Relaxed surfaces of La13Nd6O28 (R3m)

Miller indices refer to the conventional cell with roughly a = 3.9 Å, c = 175.3 Å. A slab's termination, or an adsorbate's site, needn't be the most stable one. Unless it was free, the lattice is the bulk crystal's, which may come from another functional.

A (0001) slab (13 La, 6 Nd and 28 O atoms, net moment 1 μB), relaxed in r2SCAN:
47
Lattice="3.886 0 0 -1.943 3.3654 0 0 0 72.0102" pbc="T T F"
O 0 0 7.786
La 0 2.244 8.426
O 1.943 1.122 9.968
La 0 0 11.492
O 0 2.244 12.174
O 0 0 13.967
La 0 2.244 14.649
O 1.943 1.122 16.173
Nd 0 0 17.662
O 0 2.244 18.291
O 0 0 20.062
La 0 2.244 20.744
O 1.943 1.122 22.268
Nd 0 0 23.759
O 0 2.244 24.388
O 0 0 26.159
La 0 2.244 26.842
O 1.943 1.122 28.366
Nd 0 0 29.857
O 0 2.244 30.488
O 0 0 32.257
La 0 2.244 32.945
O 1.943 1.122 34.479
La 0 0 35.988
O 1.943 1.122 37.497
La 0 2.244 39.031
O 0 0 39.718
O 0 2.244 41.488
Nd 0 0 42.118
O 1.943 1.122 43.609
La 0 2.244 45.133
O 0 0 45.815
O 0 2.244 47.585
Nd 0 0 48.214
O 1.943 1.122 49.702
La 0 2.244 51.223
O 0 0 51.905
O 0 2.244 53.675
Nd 0 0 54.303
O 1.943 1.122 55.788
La 0 2.244 57.308
O 0 0 57.989
O 0 2.244 59.781
La 0 0 60.463
O 1.943 1.122 61.987
La 0 2.244 63.528
O 0 0 64.165

A (10-11) slab (52 La, 24 Nd and 112 O atoms, net moment 0.8 μB), relaxed in r2SCAN with the first 88 atoms held:
188
Lattice="3.886 0 0 -1.943 58.3254 0 0 0 30.0991" pbc="T T F"
O 1.943 38.579 12.065
O 1.943 32.376 12.185
La 1.943 24.532 12.336
O 1.943 28.266 12.264
O 1.943 22.052 12.383
O 1.943 15.964 12.5
Nd 1.943 18.366 12.454
O 1.943 9.874 12.618
Nd 1.943 12.276 12.571
O 1.943 3.785 12.735
Nd 1.943 6.186 12.689
La 1.943 0.065 12.806
Nd 0 52.271 12.924
O 0 54.665 12.878
Nd 0 46.182 13.041
O 0 48.577 12.995
O 0 42.488 13.112
O 0 36.4 13.229
Nd 0 40.094 13.158
O 0 30.232 13.348
La 0 33.93 13.277
La 0 27.612 13.398
La 0 21.397 13.518
O 0 23.868 13.47
La 0 15.308 13.635
O 0 17.755 13.588
O 0 11.665 13.705
O 0 5.574 13.822
La 0 9.218 13.752
La 0 3.124 13.869
O 1.943 52.917 14.034
La 1.943 55.376 13.986
La 1.943 49.284 14.104
La 1.943 43.195 14.221
O 1.943 46.828 14.151
La 1.943 37.107 14.338
O 1.943 40.739 14.268
O 1.943 34.629 14.385
O 1.943 26.097 14.55
La 1.943 30.876 14.458
O 1.943 19.89 14.669
O 1.943 13.801 14.786
O 1.943 7.711 14.903
O 1.943 1.609 15.021
O 0 56.923 15.079
O 0 50.82 15.196
O 0 44.731 15.313
O 0 38.644 15.43
O 0 32.441 15.55
O 0 28.331 15.629
O 0 22.116 15.748
La 0 24.596 15.7
Nd 0 18.43 15.819
Nd 0 12.34 15.936
O 0 16.028 15.865
O 0 9.939 15.982
O 0 3.85 16.1
Nd 0 6.251 16.053
La 0 0.13 16.171
O 1.943 54.729 16.243
Nd 1.943 52.335 16.289
Nd 1.943 46.247 16.406
O 1.943 48.642 16.36
Nd 1.943 40.158 16.523
O 1.943 42.553 16.477
La 1.943 33.995 16.642
O 1.943 36.465 16.594
O 1.943 30.297 16.713
O 1.943 23.932 16.835
La 1.943 27.676 16.763
La 1.943 21.461 16.883
La 1.943 15.372 17
O 1.943 17.819 16.953
La 1.943 9.283 17.117
O 1.943 11.73 17.07
La 1.943 3.189 17.234
O 1.943 5.639 17.187
O 0 52.982 17.398
La 0 55.441 17.351
O 0 46.892 17.516
La 0 49.348 17.468
O 0 40.804 17.633
La 0 43.26 17.585
La 0 37.172 17.703
La 0 30.941 17.822
O 0 34.694 17.75
O 0 26.162 17.914
O 0 19.955 18.034
O 1.943 25.996 8.49
O 1.943 7.565 8.713
O 1.943 13.463 8.734
O 0 20.838 8.826
O 1.943 1.226 8.939
La 0 24.823 9.007
O 0 50.711 8.99
O 0 16.185 9.128
O 0 3.983 9.239
Nd 0 12.533 9.188
O 0 44.802 9.244
Nd 0 6.239 9.327
Nd 0 18.566 9.276
O 1.943 54.345 9.286
La 0 0.264 9.551
O 1.943 31.671 9.634
Nd 1.943 51.994 9.551
Nd 1.943 45.75 9.651
O 1.943 42.075 9.798
O 0 28.982 9.896
La 1.943 33.83 9.87
O 1.943 36.406 9.857
O 0 10.495 9.994
O 1.943 23.588 9.976
La 1.943 27.804 9.993
Nd 1.943 39.804 9.952
La 1.943 15.46 10.064
O 1.943 17.987 10.144
La 1.943 21.363 10.122
La 1.943 3.253 10.28
La 1.943 9.057 10.331
La 0 54.993 10.329
O 1.943 47.835 10.369
O 1.943 5.606 10.559
La 0 42.876 10.695
La 0 49.246 10.68
O 0 52.745 10.745
O 0 57.267 10.708
O 0 40.396 10.846
O 0 34.433 10.894
La 0 30.946 11.038
La 0 36.907 10.971
O 0 25.878 11.079
O 0 13.511 11.308
O 0 19.73 11.41
O 0 1.519 11.501
O 0 7.706 11.554
O 1.943 50.7 11.744
O 1.943 44.888 11.801
O 1.943 57.871 13.733
O 0 13.753 18.136
O 0 7.935 18.344
O 1.943 50.874 18.383
O 1.943 57.056 18.365
O 0 1.652 18.549
O 1.943 44.941 18.568
O 1.943 38.775 18.706
O 1.943 32.251 18.861
O 1.943 15.912 19.149
O 1.943 22.377 19.13
La 1.943 24.678 19.118
O 1.943 27.762 19.106
La 1.943 0.052 19.261
Nd 1.943 12.543 19.272
Nd 1.943 18.289 19.302
O 1.943 3.744 19.502
Nd 1.943 6.182 19.495
O 0 11.043 19.602
Nd 0 52.295 19.601
Nd 0 45.972 19.687
O 0 36.59 19.842
O 0 43.008 19.796
O 0 55.046 19.763
O 0 29.856 19.954
Nd 0 40.351 20.009
O 1.943 47.604 19.994
La 0 27.473 20.098
La 0 21.182 20.194
O 0 17.6 20.333
La 0 34.323 20.257
O 0 25.099 20.448
O 0 5.464 20.507
La 0 15.344 20.482
La 0 3.204 20.579
La 0 9.102 20.599
O 1.943 20.131 20.739
O 1.943 53.053 20.684
O 0 50.262 20.763
O 1.943 8.082 20.866
La 1.943 55.231 20.92
O 1.943 13.929 20.997
La 1.943 31.233 20.979
O 1.943 41.236 20.969
La 1.943 37.448 21.058
O 1.943 35.024 21.215
La 1.943 43.403 21.186
La 1.943 49.275 21.206
O 0 38.7 21.527
O 0 32.222 21.563
O 0 44.962 21.657

A (01-12) slab (52 La, 24 Nd and 112 O atoms, net moment 0.4 μB), relaxed in r2SCAN with the first 84 atoms held:
188
Lattice="3.886 0 0 0 58.3578 0 0 0 30.1451" pbc="T T F"
Nd 0 45.898 12.127
O 1.943 19.555 12.236
O 0 48.291 12.219
Nd 0 51.983 12.361
O 1.943 25.76 12.475
O 0 54.376 12.453
La 0 58.099 12.597
O 0 3.459 12.74
La 1.943 30.535 12.659
Nd 0 5.859 12.832
O 1.943 34.286 12.803
La 1.943 36.763 12.898
O 0 9.545 12.974
O 1.943 40.393 13.038
Nd 0 11.945 13.066
La 1.943 42.848 13.133
O 0 15.631 13.208
Nd 0 18.032 13.3
O 1.943 46.478 13.272
O 0 21.716 13.442
La 1.943 48.933 13.367
La 0 24.195 13.537
O 1.943 52.564 13.506
La 1.943 55.022 13.601
O 0 27.927 13.681
La 1.943 2.734 13.834
O 0 32.035 13.839
O 1.943 5.183 13.929
La 1.943 8.825 14.069
O 0 38.234 14.078
O 1.943 11.27 14.163
La 1.943 14.911 14.303
O 0 44.318 14.312
O 1.943 17.357 14.397
La 1.943 20.997 14.537
O 0 50.404 14.546
O 1.943 23.466 14.632
La 1.943 27.208 14.776
O 0 56.503 14.781
O 0 1.155 14.896
O 1.943 29.827 14.877
La 1.943 33.523 15.019
O 0 7.254 15.131
O 1.943 35.992 15.114
Nd 1.943 39.683 15.256
O 1.943 42.077 15.348
O 0 13.341 15.365
Nd 1.943 45.769 15.49
O 0 19.426 15.599
O 1.943 48.162 15.582
Nd 1.943 51.854 15.724
O 0 25.63 15.838
O 1.943 54.246 15.816
La 0 30.406 16.022
La 1.943 57.97 15.96
O 1.943 3.33 16.103
Nd 1.943 5.73 16.195
O 0 34.157 16.166
O 1.943 9.416 16.337
La 0 36.634 16.261
Nd 1.943 11.816 16.429
O 0 40.264 16.401
La 0 42.718 16.495
O 1.943 15.502 16.571
O 0 46.349 16.635
Nd 1.943 17.903 16.663
La 0 48.804 16.73
O 1.943 21.587 16.805
La 1.943 24.065 16.9
O 0 52.435 16.869
O 1.943 27.798 17.044
La 0 54.893 16.964
La 0 2.605 17.197
O 1.943 31.906 17.202
O 0 5.054 17.292
La 0 8.695 17.432
O 1.943 38.105 17.441
O 0 11.141 17.526
La 0 14.782 17.666
O 1.943 44.189 17.675
O 0 17.227 17.76
La 0 20.867 17.9
O 1.943 50.274 17.909
O 0 23.337 17.995
O 1.943 31.125 8.11
O 1.943 35.993 8.373
O 0 50.685 8.396
La 1.943 33.493 8.505
Nd 1.943 40.102 8.735
O 1.943 42.42 8.67
O 0 1.141 8.815
Nd 1.943 45.878 8.778
O 1.943 54.271 8.848
O 0 7.483 8.936
O 1.943 47.995 8.935
Nd 1.943 51.87 9.022
O 1.943 3.875 9.258
O 0 13.362 9.32
La 0 30.394 9.257
La 1.943 0.121 9.366
O 0 34.184 9.375
La 0 36.653 9.378
Nd 1.943 6.105 9.468
Nd 1.943 12.402 9.72
O 0 40.578 9.665
O 1.943 16.069 9.85
O 1.943 20.736 9.764
O 0 25.861 9.791
La 0 43.009 9.849
O 0 46.02 9.768
La 0 48.992 9.844
La 0 54.849 9.909
Nd 1.943 18.449 10.113
O 0 52.618 10.243
La 0 3.065 10.258
La 1.943 24.757 10.271
O 1.943 10.337 10.428
O 1.943 28.588 10.384
O 0 57.127 10.437
O 1.943 38.577 10.509
O 1.943 32.349 10.601
O 0 5.426 10.671
La 0 8.851 10.651
La 0 15.287 10.734
O 0 17.812 10.977
O 1.943 44.419 11.02
La 0 21.19 11.113
O 1.943 50.48 11.127
O 0 23.427 11.17
O 1.943 1.299 11.376
La 0 27.632 11.359
O 0 30.212 11.489
O 0 36.183 11.613
La 0 33.553 11.747
O 1.943 7.461 11.805
O 1.943 13.273 11.895
Nd 0 39.761 11.955
O 0 42.168 11.95
O 1.943 57.506 13.466
O 1.943 56.508 17.853
La 0 27.238 18.144
O 0 29.488 18.175
O 1.943 1.051 18.419
O 0 35.948 18.357
O 1.943 7.305 18.589
La 0 33.667 18.608
O 1.943 13.124 18.723
O 0 42.242 18.691
Nd 0 39.627 18.762
Nd 0 45.277 18.766
O 1.943 19.414 18.979
Nd 0 51.618 19.029
La 0 57.73 19.017
O 1.943 46.96 19.088
O 1.943 25.546 19.208
La 1.943 30.726 19.299
O 0 3.006 19.523
Nd 0 5.442 19.63
O 1.943 34.295 19.639
O 0 55.251 19.576
La 1.943 36.692 19.655
Nd 0 11.799 19.779
O 0 15.229 19.841
O 1.943 40.439 19.776
O 1.943 52.755 19.755
O 1.943 10.324 20.045
O 0 31.61 20.004
Nd 0 17.56 20.137
La 1.943 42.597 20.053
O 0 21.671 20.227
O 0 37.906 20.22
La 0 23.886 20.263
O 0 49.676 20.304
La 1.943 48.556 20.404
La 1.943 2.412 20.54
O 1.943 4.688 20.589
O 0 44.172 20.644
La 1.943 54.782 20.621
O 0 27.362 20.727
La 1.943 8.289 20.888
O 0 7.267 21.113
La 1.943 14.548 21.115
O 1.943 16.846 21.111
La 1.943 20.376 21.217
La 1.943 26.516 21.381
O 0 13.132 21.552
O 0 19.323 21.697
O 1.943 24.265 21.654

A (01-12) slab (52 La, 24 Nd and 112 O atoms, net moment 2 μB), relaxed in r2SCAN with the first 84 atoms held:
188
Lattice="3.886 0 0 0 58.3578 0 0 0 30.1451" pbc="T T F"
Nd 0 45.898 12.127
O 1.943 19.555 12.236
O 0 48.291 12.219
Nd 0 51.983 12.361
O 1.943 25.76 12.475
O 0 54.376 12.453
La 0 58.099 12.597
O 0 3.459 12.74
La 1.943 30.535 12.659
Nd 0 5.859 12.832
O 1.943 34.286 12.803
La 1.943 36.763 12.898
O 0 9.545 12.974
O 1.943 40.393 13.038
Nd 0 11.945 13.066
La 1.943 42.848 13.133
O 0 15.631 13.208
Nd 0 18.032 13.3
O 1.943 46.478 13.272
O 0 21.716 13.442
La 1.943 48.933 13.367
La 0 24.195 13.537
O 1.943 52.564 13.506
La 1.943 55.022 13.601
O 0 27.927 13.681
La 1.943 2.734 13.834
O 0 32.035 13.839
O 1.943 5.183 13.929
La 1.943 8.825 14.069
O 0 38.234 14.078
O 1.943 11.27 14.163
La 1.943 14.911 14.303
O 0 44.318 14.312
O 1.943 17.357 14.397
La 1.943 20.997 14.537
O 0 50.404 14.546
O 1.943 23.466 14.632
La 1.943 27.208 14.776
O 0 56.503 14.781
O 0 1.155 14.896
O 1.943 29.827 14.877
La 1.943 33.523 15.019
O 0 7.254 15.131
O 1.943 35.992 15.114
Nd 1.943 39.683 15.256
O 1.943 42.077 15.348
O 0 13.341 15.365
Nd 1.943 45.769 15.49
O 0 19.426 15.599
O 1.943 48.162 15.582
Nd 1.943 51.854 15.724
O 0 25.63 15.838
O 1.943 54.246 15.816
La 0 30.406 16.022
La 1.943 57.97 15.96
O 1.943 3.33 16.103
Nd 1.943 5.73 16.195
O 0 34.157 16.166
O 1.943 9.416 16.337
La 0 36.634 16.261
Nd 1.943 11.816 16.429
O 0 40.264 16.401
La 0 42.718 16.495
O 1.943 15.502 16.571
O 0 46.349 16.635
Nd 1.943 17.903 16.663
La 0 48.804 16.73
O 1.943 21.587 16.805
La 1.943 24.065 16.9
O 0 52.435 16.869
O 1.943 27.798 17.044
La 0 54.893 16.964
La 0 2.605 17.197
O 1.943 31.906 17.202
O 0 5.054 17.292
La 0 8.695 17.432
O 1.943 38.105 17.441
O 0 11.141 17.526
La 0 14.782 17.666
O 1.943 44.189 17.675
O 0 17.227 17.76
La 0 20.867 17.9
O 1.943 50.274 17.909
O 0 23.337 17.995
O 1.943 31.126 8.111
O 1.943 35.993 8.376
O 0 50.685 8.396
La 1.943 33.495 8.504
Nd 1.943 40.102 8.734
O 1.943 42.419 8.673
O 0 1.141 8.814
Nd 1.943 45.879 8.777
O 1.943 54.271 8.85
O 0 7.484 8.935
O 1.943 47.995 8.936
Nd 1.943 51.872 9.022
O 1.943 3.875 9.258
O 0 13.362 9.321
La 0 30.397 9.257
La 1.943 0.123 9.366
O 0 34.185 9.376
La 0 36.655 9.378
Nd 1.943 6.105 9.467
Nd 1.943 12.402 9.719
O 0 40.577 9.667
O 1.943 20.737 9.765
O 0 25.86 9.792
La 0 43.009 9.85
O 0 46.019 9.769
La 0 48.994 9.843
O 1.943 16.07 9.85
La 0 54.85 9.911
Nd 1.943 18.448 10.113
O 0 52.617 10.243
La 0 3.066 10.259
La 1.943 24.755 10.271
O 1.943 10.337 10.427
O 1.943 28.589 10.385
O 0 57.126 10.435
O 1.943 38.577 10.512
O 1.943 32.349 10.602
O 0 5.427 10.671
La 0 8.849 10.651
La 0 15.286 10.734
O 0 17.813 10.977
O 1.943 44.419 11.024
La 0 21.189 11.113
O 1.943 50.48 11.129
O 0 23.427 11.171
O 1.943 1.299 11.376
La 0 27.631 11.358
O 0 30.212 11.49
O 0 36.183 11.614
La 0 33.553 11.746
O 1.943 7.462 11.804
O 1.943 13.274 11.895
Nd 0 39.761 11.953
O 0 42.167 11.953
O 1.943 57.495 13.456
O 1.943 56.506 17.847
La 0 27.236 18.142
O 0 29.488 18.174
O 1.943 1.055 18.419
O 0 35.949 18.36
O 1.943 7.312 18.592
La 0 33.665 18.606
O 1.943 13.127 18.723
O 0 42.246 18.695
Nd 0 39.629 18.761
Nd 0 45.273 18.762
O 1.943 19.417 18.979
Nd 0 51.593 19.029
La 0 57.695 19.048
O 1.943 46.953 19.087
O 1.943 25.548 19.207
La 1.943 30.721 19.296
O 0 3.028 19.509
Nd 0 5.441 19.635
O 1.943 34.299 19.637
O 0 55.181 19.582
La 1.943 36.692 19.653
Nd 0 11.797 19.781
O 0 15.232 19.841
O 1.943 40.441 19.776
O 1.943 52.678 19.84
O 0 31.612 19.999
O 1.943 10.329 20.05
Nd 0 17.56 20.136
La 1.943 42.599 20.055
O 0 21.672 20.229
O 0 37.91 20.221
La 0 23.884 20.265
O 0 49.644 20.298
La 1.943 48.528 20.423
La 1.943 2.394 20.504
O 1.943 4.684 20.59
O 0 44.178 20.648
La 1.943 54.727 20.63
O 0 27.368 20.725
La 1.943 8.287 20.887
O 0 7.268 21.126
La 1.943 14.548 21.113
O 1.943 16.848 21.111
La 1.943 20.373 21.218
La 1.943 26.518 21.378
O 0 13.135 21.552
O 0 19.323 21.699
O 1.943 24.268 21.654

A (10-14) slab (52 La, 24 Nd and 112 O atoms), relaxed in r2SCAN with the first 94 atoms held:
188
Lattice="3.886 0 0 0 58.487 0 0 0 30.8267" pbc="T T F"
O 1.943 13.569 12.119
O 0 28.124 12.124
O 1.943 42.371 12.153
Nd 1.943 39.983 12.337
La 0 55.288 12.284
La 0 24.399 12.411
O 0 52.835 12.473
O 1.943 7.497 12.586
O 0 21.926 12.601
O 1.943 36.299 12.62
La 1.943 33.836 12.81
La 0 49.212 12.752
Nd 0 18.25 12.884
O 0 46.763 12.94
O 1.943 1.411 13.055
O 0 15.855 13.068
O 1.943 30.148 13.094
La 0 43.14 13.219
La 1.943 27.535 13.295
O 1.943 56.894 13.286
Nd 0 12.177 13.351
O 0 40.691 13.407
O 0 9.782 13.536
O 1.943 23.802 13.582
La 0 37.069 13.686
Nd 0 6.105 13.819
La 1.943 21.338 13.772
O 1.943 50.809 13.754
O 0 34.598 13.876
O 0 3.71 14.003
O 1.943 17.706 14.051
La 1.943 15.265 14.239
La 0 30.855 14.164
O 1.943 44.737 14.221
La 0 0 14.288
O 1.943 11.633 14.518
O 0 26.09 14.531
O 0 54.772 14.574
La 1.943 9.192 14.706
O 1.943 38.666 14.688
Nd 0 52.384 14.758
O 1.943 5.559 14.986
O 0 19.899 15.007
O 0 48.701 15.041
La 1.943 3.116 15.174
O 1.943 32.481 15.164
Nd 0 46.313 15.225
O 0 13.828 15.475
O 1.943 28.382 15.48
O 0 42.629 15.509
La 1.943 55.546 15.64
Nd 0 40.241 15.692
La 1.943 24.657 15.766
O 1.943 53.094 15.828
O 0 7.755 15.942
O 1.943 22.184 15.957
O 0 36.558 15.976
La 1.943 49.47 16.107
Nd 1.943 18.509 16.239
La 0 34.095 16.165
O 1.943 47.021 16.296
O 0 1.669 16.41
O 1.943 16.113 16.424
O 0 30.407 16.449
La 1.943 43.399 16.574
O 0 57.153 16.641
Nd 1.943 12.435 16.707
La 0 27.794 16.65
O 1.943 40.949 16.763
O 1.943 10.04 16.891
O 0 24.06 16.937
La 1.943 37.327 17.042
La 0 21.596 17.127
O 0 51.067 17.11
Nd 1.943 6.363 17.174
O 1.943 34.856 17.232
O 1.943 3.968 17.358
O 0 17.964 17.407
La 1.943 31.113 17.52
La 1.943 0.259 17.644
La 0 15.523 17.594
O 0 44.995 17.577
O 0 11.891 17.874
O 1.943 26.348 17.886
O 1.943 55.03 17.93
O 0 38.924 18.044
La 0 9.451 18.062
Nd 1.943 52.643 18.113
O 0 5.817 18.341
O 1.943 20.158 18.363
O 1.943 48.959 18.397
La 0 3.374 18.529
O 0 32.739 18.52
Nd 1.943 46.571 18.581
O 0 25.693 8.507
O 0 42.123 8.865
O 1.943 20.537 9.121
La 1.943 24.545 9.087
Nd 0 39.95 9.09
O 0 36.112 9.245
O 0 31.464 9.439
La 0 33.66 9.353
O 0 13.169 9.522
O 1.943 15.919 9.691
Nd 1.943 18.29 9.691
O 1.943 28.782 9.739
O 0 7.356 9.754
La 0 27.599 9.888
La 1.943 43.038 9.928
O 1.943 40.417 10.011
Nd 1.943 12.321 10.073
O 0 23.348 10.113
O 0 1.138 10.269
La 1.943 36.771 10.326
La 0 21.127 10.379
O 1.943 34.223 10.368
O 1.943 3.783 10.494
Nd 1.943 5.987 10.461
O 0 17.779 10.599
La 0 15.266 10.696
La 1.943 30.806 10.799
O 0 44.404 10.919
O 0 50.843 10.915
La 1.943 58.481 11.038
O 1.943 10.397 11.104
O 1.943 25.69 11.099
O 0 38.527 11.154
O 1.943 54.554 11.179
La 0 8.837 11.316
Nd 1.943 52.143 11.355
La 0 3.02 11.512
O 0 5.472 11.717
O 1.943 48.293 11.747
O 1.943 19.564 11.772
Nd 1.943 46.141 11.946
O 0 32.317 12.043
O 0 57.859 12.176
O 1.943 13.945 18.855
O 1.943 43.129 18.861
La 0 55.796 18.925
O 0 27.992 19.001
La 0 24.963 19.166
O 1.943 36.856 19.215
Nd 1.943 40.511 19.161
O 0 53.385 19.217
O 1.943 1.77 19.324
O 0 22.649 19.326
O 1.943 8.146 19.447
La 0 49.746 19.411
O 0 16.154 19.726
Nd 0 18.568 19.722
O 1.943 30.192 19.661
La 1.943 34.616 19.705
O 0 47.394 19.676
La 0 43.615 19.926
Nd 0 12.871 20.01
La 1.943 27.811 20.011
O 0 41.484 20.049
O 1.943 57.412 20.036
O 1.943 11.317 20.434
La 1.943 21.523 20.437
La 0 37.729 20.425
Nd 0 6.571 20.521
O 1.943 25.469 20.48
O 1.943 51.365 20.543
La 0 0.54 20.672
La 0 31.679 20.653
O 0 35.343 20.679
O 1.943 17.924 20.795
O 1.943 39.014 20.835
O 1.943 45.5 20.93
O 0 20.48 21.036
O 0 3.035 21.146
O 1.943 5.453 21.135
La 1.943 15.702 21.1
O 1.943 32.605 21.242
O 0 55.369 21.27
Nd 0 52.932 21.432
La 1.943 9.532 21.6
O 0 14.291 21.701
Nd 0 46.759 21.825
O 0 49.317 21.814
O 0 8.437 21.864
La 1.943 3.484 22.206
La 1.943 55.978 22.294
O 1.943 53.753 22.483
La 1.943 49.732 22.863
O 1.943 47.623 23.018

A (10-14) slab (52 La, 24 Nd and 112 O atoms, net moment 0.9 μB), relaxed in r2SCAN with the first 94 atoms held:
188
Lattice="3.886 0 0 0 58.487 0 0 0 30.8267" pbc="T T F"
O 1.943 13.569 12.119
O 0 28.124 12.124
O 1.943 42.371 12.153
Nd 1.943 39.983 12.337
La 0 55.288 12.284
La 0 24.399 12.411
O 0 52.835 12.473
O 1.943 7.497 12.586
O 0 21.926 12.601
O 1.943 36.299 12.62
La 1.943 33.836 12.81
La 0 49.212 12.752
Nd 0 18.25 12.884
O 0 46.763 12.94
O 1.943 1.411 13.055
O 0 15.855 13.068
O 1.943 30.148 13.094
La 0 43.14 13.219
La 1.943 27.535 13.295
O 1.943 56.894 13.286
Nd 0 12.177 13.351
O 0 40.691 13.407
O 0 9.782 13.536
O 1.943 23.802 13.582
La 0 37.069 13.686
Nd 0 6.105 13.819
La 1.943 21.338 13.772
O 1.943 50.809 13.754
O 0 34.598 13.876
O 0 3.71 14.003
O 1.943 17.706 14.051
La 1.943 15.265 14.239
La 0 30.855 14.164
O 1.943 44.737 14.221
La 0 0 14.288
O 1.943 11.633 14.518
O 0 26.09 14.531
O 0 54.772 14.574
La 1.943 9.192 14.706
O 1.943 38.666 14.688
Nd 0 52.384 14.758
O 1.943 5.559 14.986
O 0 19.899 15.007
O 0 48.701 15.041
La 1.943 3.116 15.174
O 1.943 32.481 15.164
Nd 0 46.313 15.225
O 0 13.828 15.475
O 1.943 28.382 15.48
O 0 42.629 15.509
La 1.943 55.546 15.64
Nd 0 40.241 15.692
La 1.943 24.657 15.766
O 1.943 53.094 15.828
O 0 7.755 15.942
O 1.943 22.184 15.957
O 0 36.558 15.976
La 1.943 49.47 16.107
Nd 1.943 18.509 16.239
La 0 34.095 16.165
O 1.943 47.021 16.296
O 0 1.669 16.41
O 1.943 16.113 16.424
O 0 30.407 16.449
La 1.943 43.399 16.574
O 0 57.153 16.641
Nd 1.943 12.435 16.707
La 0 27.794 16.65
O 1.943 40.949 16.763
O 1.943 10.04 16.891
O 0 24.06 16.937
La 1.943 37.327 17.042
La 0 21.596 17.127
O 0 51.067 17.11
Nd 1.943 6.363 17.174
O 1.943 34.856 17.232
O 1.943 3.968 17.358
O 0 17.964 17.407
La 1.943 31.113 17.52
La 1.943 0.259 17.644
La 0 15.523 17.594
O 0 44.995 17.577
O 0 11.891 17.874
O 1.943 26.348 17.886
O 1.943 55.03 17.93
O 0 38.924 18.044
La 0 9.451 18.062
Nd 1.943 52.643 18.113
O 0 5.817 18.341
O 1.943 20.158 18.363
O 1.943 48.959 18.397
La 0 3.374 18.529
O 0 32.739 18.52
Nd 1.943 46.571 18.581
O 0 25.688 8.506
O 0 42.122 8.865
O 1.943 20.538 9.121
La 1.943 24.538 9.086
Nd 0 39.948 9.091
O 0 36.112 9.244
O 0 31.457 9.438
La 0 33.654 9.363
O 0 13.17 9.524
O 1.943 15.921 9.691
Nd 1.943 18.29 9.689
O 1.943 28.775 9.738
O 0 7.358 9.752
La 0 27.591 9.888
La 1.943 43.038 9.928
O 1.943 40.416 10.011
Nd 1.943 12.319 10.073
O 0 23.347 10.115
O 0 1.14 10.27
La 1.943 36.769 10.325
La 0 21.124 10.381
O 1.943 34.227 10.371
O 1.943 3.784 10.494
Nd 1.943 5.988 10.46
O 0 17.782 10.598
La 0 15.265 10.697
La 1.943 30.797 10.796
O 0 44.403 10.918
O 0 50.842 10.917
La 1.943 -0.003 11.038
O 1.943 10.396 11.104
O 1.943 25.69 11.097
O 0 38.528 11.154
O 1.943 54.549 11.178
La 0 8.834 11.317
Nd 1.943 52.147 11.356
La 0 3.023 11.514
O 0 5.475 11.715
O 1.943 48.292 11.746
O 1.943 19.567 11.771
Nd 1.943 46.141 11.946
O 0 32.321 12.037
O 0 57.853 12.172
O 1.943 13.947 18.857
O 1.943 43.126 18.861
La 0 55.806 18.921
O 0 28.004 18.997
La 0 24.958 19.168
O 1.943 36.859 19.217
Nd 1.943 40.514 19.159
O 0 53.383 19.223
O 1.943 1.765 19.332
O 0 22.65 19.327
O 1.943 8.151 19.446
La 0 49.746 19.409
O 0 16.161 19.723
Nd 0 18.567 19.722
O 1.943 30.195 19.662
La 1.943 34.615 19.704
O 0 47.393 19.676
La 0 43.616 19.926
Nd 0 12.862 20.016
La 1.943 27.809 20.005
O 0 41.484 20.049
O 1.943 57.399 20.011
O 1.943 11.318 20.443
La 1.943 21.517 20.44
La 0 37.728 20.425
Nd 0 6.548 20.521
O 1.943 25.471 20.48
O 1.943 51.356 20.554
La 0 0.508 20.68
La 0 31.676 20.652
O 0 35.346 20.677
O 1.943 17.927 20.794
O 1.943 39.014 20.836
O 1.943 45.498 20.929
O 1.943 5.361 20.993
O 0 20.482 21.04
La 1.943 15.701 21.094
O 0 2.934 21.157
O 1.943 32.609 21.237
O 0 55.39 21.287
Nd 0 52.933 21.432
La 1.943 9.515 21.59
O 0 14.296 21.695
Nd 0 46.762 21.826
O 0 49.316 21.811
O 0 8.42 21.86
La 1.943 3.461 22.189
La 1.943 55.965 22.322
O 1.943 53.736 22.491
La 1.943 49.741 22.853
O 1.943 47.63 23.013
